Relaxed structures: P-4m2 InGaP2(100) [zincblende (110)] on Fd-3m Si(110)

1 cell of InGaP2(100) on 1 of Si(110), with [010] along [1-10]; the film is strained by −3.6% and −4.9% in the plane and +3.3% along its normal. The learned potential PET-MAD placed the film on the substrate, for up to three pairs of terminations. DFT then relaxed up to 6 Å on each side of the interface, with the rest of the substrate held and the rest of the film rigid, and the same atoms of each slab alone.

The interface (6 Ga, 2 H, 6 In, 12 P and 24 Si atoms), relaxed in r2SCAN+rVV10:
50
Lattice="3.8403 0 0 0 5.431 0 0 0 60.48" pbc="T T F"
H 0.008 2.223 6.73
H 1.932 4.58 6.73
Si 1.927 0.02 7.945
Si 0.008 1.355 7.946
Si 0.006 2.723 9.846
Si 1.927 4.077 9.844
Si 1.922 0.004 11.76
Si 0.004 1.359 11.758
Si 0 2.716 13.673
Si 1.92 4.073 13.673
Si 1.92 0 15.593
Si 0 1.358 15.593
Si 0 2.716 17.513
Si 1.92 4.073 17.513
Si 1.92 0 19.433
Si 0 1.358 19.433
Si 0 2.716 21.353
Si 1.92 4.073 21.353
Si 1.92 0 23.274
Si 0 1.358 23.274
Si 3.837 2.716 25.194
Si 1.917 4.074 25.192
Si 3.834 1.35 27.112
Si 1.914 5.426 27.113
Si 3.833 2.756 28.995
Si 1.913 4.097 29.05
Ga 1.912 0.144 30.941
P 3.833 1.51 30.88
In 3.831 2.953 32.953
P 1.911 4.515 33.04
P 3.83 1.568 35.042
Ga 1.91 0.263 35.078
In 3.829 2.963 37.123
P 1.91 4.517 37.122
Ga 1.909 0.26 39.18
P 3.829 1.552 39.183
In 3.829 2.963 41.241
P 1.91 4.517 41.24
Ga 1.909 0.26 43.297
P 3.829 1.552 43.3
In 3.829 2.963 45.359
P 1.91 4.517 45.357
Ga 1.909 0.26 47.415
P 3.829 1.552 47.418
In 3.832 2.979 49.448
P 1.912 4.538 49.483
P 3.834 1.569 51.523
Ga 1.914 0.259 51.581
In 3.827 3.357 53.222
P 1.909 4.766 53.787

The strained slab of P-4m2 InGaP2(100) [zincblende (110)] alone (6 Ga, 6 In and 12 P atoms), relaxed in r2SCAN+rVV10:
24
Lattice="3.8403 0 0 0 5.431 0 0 0 38.4" pbc="T T F"
P 3.827 1.675 7.6
Ga 1.906 0.63 8.361
In 3.828 2.928 9.834
P 1.908 4.491 10.067
P 3.827 1.591 12
Ga 1.907 0.278 12.094
In 3.826 2.955 14.112
P 1.906 4.509 14.11
Ga 1.905 0.253 16.168
P 3.826 1.544 16.171
In 3.826 2.955 18.229
P 1.906 4.509 18.228
Ga 1.905 0.253 20.286
P 3.826 1.544 20.289
In 3.826 2.955 22.347
P 1.906 4.509 22.346
Ga 1.905 0.253 24.404
P 3.826 1.544 24.407
In 3.828 2.971 26.437
P 1.908 4.53 26.472
P 3.83 1.562 28.511
Ga 1.91 0.251 28.57
In 3.823 3.349 30.211
P 1.905 4.758 30.775

The interface (6 Ga, 2 H, 6 In, 12 P and 24 Si atoms), relaxed in r2SCAN+rVV10:
50
Lattice="3.8403 0 0 0 5.431 0 0 0 60.48" pbc="T T F"
H 0.008 2.223 6.609
H 1.932 4.58 6.609
Si 1.927 0.02 7.825
Si 0.008 1.355 7.826
Si 0.006 2.723 9.725
Si 1.927 4.077 9.724
Si 1.922 0.004 11.639
Si 0.004 1.359 11.638
Si 0 2.716 13.552
Si 1.92 4.073 13.552
Si 1.92 0 15.472
Si 0 1.358 15.472
Si 0 2.716 17.392
Si 1.92 4.073 17.392
Si 1.92 0 19.313
Si 0 1.358 19.313
Si 0 2.716 21.233
Si 1.92 4.073 21.233
Si 1.92 0 23.153
Si 0 1.358 23.153
Si 1.917 4.064 25.05
Si 3.837 2.708 25.097
Si 1.914 5.428 26.943
Si 3.834 1.342 27.036
Si 1.913 4.075 28.828
Si 3.833 2.759 28.937
In 1.911 0.155 30.857
P 3.831 1.746 30.976
Ga 3.83 2.994 33.012
P 1.91 4.292 33.001
In 1.91 0.255 35.066
P 3.83 1.81 35.064
Ga 3.829 2.988 37.124
P 1.91 4.28 37.127
In 1.91 0.259 39.185
P 3.831 1.813 39.184
Ga 3.829 2.988 41.242
P 1.91 4.28 41.245
In 1.91 0.259 43.303
P 3.831 1.813 43.302
Ga 3.829 2.988 45.36
P 1.91 4.28 45.363
In 1.91 0.259 47.421
P 3.831 1.813 47.42
Ga 3.832 3.014 49.433
P 1.912 4.319 49.516
P 3.834 1.799 51.454
In 1.915 0.239 51.675
Ga 3.827 3.349 53.17
P 1.908 4.406 53.908

The strained slab of P-4m2 InGaP2(100) [zincblende (110)] alone (6 Ga, 6 In and 12 P atoms), relaxed in r2SCAN+rVV10:
24
Lattice="3.8403 0 0 0 5.431 0 0 0 38.4" pbc="T T F"
P 3.825 2.057 7.612
In 1.905 0.639 8.165
Ga 3.827 2.962 9.81
P 1.907 4.284 9.876
P 3.827 1.828 11.919
In 1.907 0.264 11.952
Ga 3.825 2.981 13.993
P 1.906 4.273 13.996
In 1.906 0.252 16.054
P 3.826 1.806 16.052
Ga 3.825 2.981 18.11
P 1.906 4.273 18.113
In 1.906 0.252 20.172
P 3.826 1.806 20.17
Ga 3.825 2.981 22.228
P 1.906 4.273 22.231
In 1.906 0.252 24.289
P 3.826 1.806 24.288
Ga 3.828 3.007 26.301
P 1.908 4.312 26.384
P 3.83 1.792 28.322
In 1.911 0.232 28.543
Ga 3.823 3.342 30.038
P 1.904 4.399 30.776
